Relaxed structures from a DFT study of one Mo atom on free-standing monolayer 1T-HfS2 with one S vacancy in the upper face

They can include metastable forms and reference structures, such as a clean host or a free molecule. Learned potentials proposed many of the starting structures, and made any amorphous part.

A slab (Hf16MoS31, net moment 2 μB), relaxed in r2SCAN+rVV10:
48
Lattice="14.5334 0 0 -7.2667 12.5863 0 0 0 17" pbc="T T F"
S -0.002 2.247 6.686
S 3.717 2.156 6.999
S 10.811 2.156 6.999
S -5.467 11.487 6.995
S 5.462 11.487 6.995
S 7.264 2.092 7.143
S -1.819 5.281 7.095
S 1.813 5.281 7.095
S 5.462 5.256 7.142
S 9.066 5.256 7.142
S 7.264 8.29 7.075
S -1.813 11.542 7.133
S 1.808 11.542 7.133
S -3.653 8.363 7.15
S -0.003 8.405 7.157
S 3.648 8.363 7.15
Hf 1.691 1.115 8.189
Hf 12.837 1.115 8.188
Hf 7.264 10.346 8.328
Hf -0.003 4.094 8.515
Hf 3.599 4.162 8.48
Hf 10.93 4.162 8.481
Hf -3.646 10.512 8.521
Hf 3.641 10.512 8.521
Hf 5.41 1.064 8.559
Hf 9.118 1.064 8.559
Hf 7.264 4.175 8.59
Hf -1.804 7.316 8.565
Hf 1.799 7.316 8.565
Hf 5.406 7.301 8.626
Hf 9.122 7.301 8.626
Hf -0.002 10.498 8.609
S 3.428 0.061 9.861
S 11.101 0.061 9.861
S 1.836 3.046 9.92
S 12.692 3.046 9.92
S 5.522 9.51 9.939
S 9.006 9.51 9.939
S 7.264 0.029 9.995
S 5.414 3.143 9.996
S 9.114 3.143 9.996
S -0.003 6.212 9.987
S 3.614 6.259 10.014
S 7.264 6.282 10.034
S 10.914 6.26 10.014
S -1.855 9.458 9.991
S 1.85 9.458 9.991
Mo -0.003 1.623 10.315

A slab (Hf16MoS31, net moment 2 μB), relaxed in r2SCAN+rVV10:
48
Lattice="14.5334 0 0 -7.2667 12.5863 0 0 0 17" pbc="T T F"
S -0.007 2.157 6.742
S -5.403 11.508 6.736
S 5.397 11.513 6.745
S 3.715 2.148 6.821
S 10.819 2.144 6.833
S 7.264 8.297 6.825
S -1.855 5.251 6.908
S 1.847 5.251 6.906
S -3.649 8.358 6.906
S -0.003 8.392 6.91
S 3.643 8.361 6.907
S -1.797 11.566 6.905
S 1.793 11.566 6.909
S 7.265 2.12 6.983
S 5.467 5.235 6.981
S 9.063 5.234 6.983
Hf 1.855 1.074 8.044
Hf 12.677 1.072 8.066
Hf 7.264 10.444 8.052
Hf -0.002 4.205 8.286
Hf -1.822 7.341 8.348
Hf 1.816 7.342 8.348
Hf -3.628 10.485 8.281
Hf -0.002 10.493 8.348
Hf 3.623 10.485 8.288
Hf 5.45 1.048 8.38
Hf 9.078 1.048 8.385
Hf 3.631 4.2 8.38
Hf 10.897 4.2 8.385
Hf 5.444 7.342 8.382
Hf 9.083 7.342 8.382
Hf 7.264 4.197 8.462
S 3.498 0.009 9.696
S 11.025 0.007 9.705
S 1.756 3.029 9.697
S 12.773 3.034 9.705
S 5.52 9.549 9.7
S 9.009 9.552 9.699
S 5.415 3.13 9.842
S 9.11 3.131 9.845
S -3.626 6.302 9.83
S -0.002 6.263 9.765
S 3.62 6.299 9.828
S 7.264 6.33 9.843
S -1.848 9.458 9.763
S 1.841 9.456 9.765
S -0.005 12.575 9.829
Mo -7.239 12.583 10.264

A slab (Hf16MoS31), relaxed in r2SCAN+rVV10:
48
Lattice="14.5334 0 0 -7.2667 12.5863 0 0 0 17" pbc="T T F"
Mo 5.412 9.364 6.616
S 3.791 2.193 7.327
S 10.751 2.173 7.308
S 7.358 8.209 7.296
S 3.489 8.294 7.376
S 1.808 11.534 7.429
S 5.514 11.614 7.351
S 0.011 2.054 7.482
S 7.268 2.109 7.48
S -1.833 5.243 7.489
S 1.815 5.224 7.477
S 5.463 5.236 7.459
S 9.089 5.204 7.475
S -3.624 8.387 7.467
S -0.027 8.366 7.459
S -1.829 11.544 7.473
S -5.55 11.577 7.538
Hf 2.08 1.22 8.61
Hf 12.458 1.158 8.582
Hf 7.195 10.201 8.693
Hf 5.419 7.413 8.826
Hf 3.738 10.44 8.785
Hf 5.531 1.03 8.924
Hf 9.045 1.007 8.906
Hf 0.009 4.221 8.901
Hf 3.674 4.323 8.945
Hf 9.043 7.336 8.915
Hf -1.811 7.358 8.925
Hf 1.85 7.378 8.938
Hf 0.042 10.439 8.864
Hf -3.646 10.464 8.891
Hf 7.268 4.233 8.976
Hf 10.868 4.273 8.964
S 10.981 0.033 10.228
S 12.705 3.021 10.245
S 3.564 0.064 10.256
S 1.835 3.059 10.269
S 9.086 3.117 10.348
S -1.832 9.464 10.339
S 1.837 9.48 10.322
S 9.022 9.453 10.291
S 5.436 3.137 10.351
S -0.011 6.27 10.353
S 3.643 6.32 10.383
S 7.237 6.307 10.351
S 10.888 6.303 10.374
S 5.489 9.48 10.384
S 0.011 12.565 10.357

A slab (Hf16MoS31), relaxed in r2SCAN+rVV10:
48
Lattice="14.5334 0 0 -7.2667 12.5863 0 0 0 17" pbc="T T F"
Mo -0.002 0.001 6.719
S 3.734 2.158 7.236
S 10.795 2.158 7.236
S -0.002 2.288 7.183
S 7.264 8.274 7.236
S -5.288 11.444 7.183
S 5.284 11.444 7.184
S 7.265 2.109 7.394
S 5.457 5.24 7.394
S 9.072 5.24 7.394
S -1.846 5.288 7.383
S 1.842 5.288 7.383
S -3.612 8.347 7.383
S 3.608 8.347 7.383
S -0.002 8.392 7.426
S -1.768 11.541 7.383
S 1.764 11.541 7.383
Hf 1.934 1.119 8.486
Hf 12.595 1.119 8.486
Hf 7.265 10.352 8.486
Hf 5.467 1.026 8.82
Hf 9.062 1.026 8.821
Hf -0.002 4.161 8.764
Hf 3.62 4.225 8.82
Hf 10.909 4.225 8.82
Hf 5.417 7.339 8.82
Hf 9.112 7.339 8.82
Hf -3.667 10.508 8.764
Hf 3.662 10.508 8.764
Hf 7.264 4.197 8.869
Hf -1.808 7.349 8.866
Hf 1.804 7.349 8.866
Hf -0.002 10.478 8.866
S 3.522 0.054 10.152
S 11.007 0.054 10.152
S 1.806 3.027 10.152
S 12.723 3.027 10.152
S 5.548 9.509 10.152
S 8.981 9.509 10.152
S 7.265 0.022 10.281
S 5.428 3.137 10.254
S 9.101 3.137 10.254
S -0.002 6.248 10.266
S 3.649 6.284 10.281
S 7.265 6.317 10.253
S 10.88 6.284 10.281
S -1.859 9.464 10.266
S 1.855 9.464 10.266

A slab (Hf16MoS31, net moment 2 μB), relaxed in r2SCAN+rVV10:
48
Lattice="14.5334 0 0 -7.2667 12.5863 0 0 0 17" pbc="T T F"
S -5.161 11.393 6.666
S 3.777 2.213 6.991
S 7.256 8.236 6.987
S -3.544 8.265 7.045
S -1.645 11.555 7.046
S 7.28 2.161 7.179
S 9.053 5.231 7.178
S 5.397 5.295 7.25
S 0.079 8.366 7.212
S 10.715 2.225 7.267
S -1.775 5.145 7.307
S 1.732 5.214 7.314
S 3.635 8.511 7.314
S 1.94 11.582 7.306
S -0.201 1.924 7.594
S 5.516 11.828 7.589
Hf 1.985 0.86 8.107
Hf 7.532 10.467 8.1
Hf -3.478 10.42 8.339
Hf 5.45 1.062 8.508
Hf 9.09 7.367 8.506
Hf -1.76 7.308 8.597
Hf 0.075 10.487 8.597
Hf 8.935 1.112 8.721
Hf 3.583 4.154 8.664
Hf 7.179 4.266 8.661
Hf 10.789 4.322 8.721
Hf 1.874 7.33 8.713
Hf 5.479 7.437 8.662
Hf 0.003 4.158 8.899
Hf 3.685 10.537 8.898
Hf 12.25 1.337 8.953
Mo 14.385 0.098 9.406
S -5.413 9.567 9.795
S -3.707 12.519 9.798
S 1.857 2.919 10.012
S -1.828 9.466 9.954
S 5.687 9.552 10.01
S 5.429 3.094 10.052
S 8.993 3.219 10.143
S 3.679 6.289 10.101
S -3.665 6.443 10.063
S 7.32 6.37 10.05
S -0.128 12.57 10.064
S 0.001 6.343 10.164
S 1.792 9.445 10.164
S 10.653 0.042 10.334
S 12.575 3.369 10.333

A slab (Hf16MoS31), relaxed in r2SCAN+rVV10:
48
Lattice="14.5334 0 0 -7.2667 12.5863 0 0 0 17" pbc="T T F"
S 0.073 2.201 6.929
S 10.691 2.207 6.921
S 7.255 8.158 6.921
S -5.326 11.552 6.929
S -1.84 5.264 7.043
S -3.63 8.364 7.043
S 3.583 2.071 7.146
S 7.196 2.073 7.126
S 5.392 5.198 7.125
S 9.031 5.216 7.052
S 1.85 5.279 7.115
S 0.03 8.411 7.126
S 3.601 8.417 7.141
S 1.821 11.5 7.141
S -1.772 11.553 7.115
S 5.476 11.555 7.313
Hf 12.655 1.334 8.142
Hf 7.48 10.295 8.142
Hf 1.73 1.001 8.472
Hf 9.094 1.04 8.52
Hf 7.221 4.17 8.544
Hf 10.838 4.23 8.491
Hf -0.004 4.255 8.472
Hf -1.808 7.349 8.475
Hf 9.08 7.273 8.492
Hf 5.446 7.359 8.519
Hf -3.586 10.459 8.472
Hf 5.423 1.04 8.588
Hf 3.611 4.181 8.587
Hf 1.836 7.352 8.582
Hf 0.015 10.503 8.582
Hf 3.607 10.476 8.677
Mo 5.988 11.85 9.764
S 10.968 0.153 9.903
S 1.713 3.061 9.938
S 12.706 3.142 9.854
S 10.896 6.293 9.935
S 5.615 9.425 9.902
S 9.072 9.437 9.854
S -3.761 12.542 9.938
S 7.255 0.006 10.009
S 5.427 3.136 10.022
S 9.076 3.162 9.955
S -0.033 6.282 9.958
S 3.631 6.284 10.008
S 7.274 6.283 9.955
S -1.845 9.42 9.958
S 1.803 9.434 10.079

A slab (Hf16MoS31), relaxed in r2SCAN+rVV10:
48
Lattice="14.5334 0 0 -7.2667 12.5863 0 0 0 17" pbc="T T F"
S 3.827 2.21 6.922
S 10.699 2.21 6.922
S -5.403 11.407 6.929
S 5.396 11.407 6.929
S -1.793 11.532 7.044
S 1.787 11.533 7.044
S 7.264 2.143 7.053
S -1.785 5.245 7.141
S 1.778 5.244 7.141
S 5.46 5.303 7.126
S 9.068 5.304 7.126
S -3.626 8.331 7.116
S -0.003 8.34 7.126
S 3.619 8.33 7.115
S 7.264 8.435 7.147
S -0.004 2.051 7.314
Hf 2.089 0.943 8.142
Hf 12.437 0.944 8.142
Hf 5.506 1.071 8.492
Hf 9.02 1.071 8.493
Hf 3.616 4.176 8.52
Hf 7.263 4.234 8.544
Hf 10.91 4.176 8.52
Hf -3.584 10.447 8.474
Hf 3.578 10.447 8.473
Hf -0.003 10.462 8.476
Hf 7.264 10.574 8.475
Hf -1.823 7.306 8.582
Hf 1.817 7.305 8.582
Hf 5.451 7.355 8.588
Hf 9.076 7.355 8.588
Hf -0.004 4.21 8.675
Mo -0.003 1.462 9.766
S 1.91 2.997 9.902
S 12.616 2.996 9.902
S -5.477 9.557 9.94
S 5.47 9.557 9.94
S -3.637 12.583 9.855
S -0.003 12.576 9.935
S 3.631 12.583 9.854
S 5.462 3.13 9.956
S 9.065 3.131 9.956
S 3.639 6.286 10.009
S 7.263 6.304 10.022
S 10.888 6.286 10.009
S -1.814 9.459 9.959
S 1.808 9.459 9.958
S -0.003 6.294 10.078
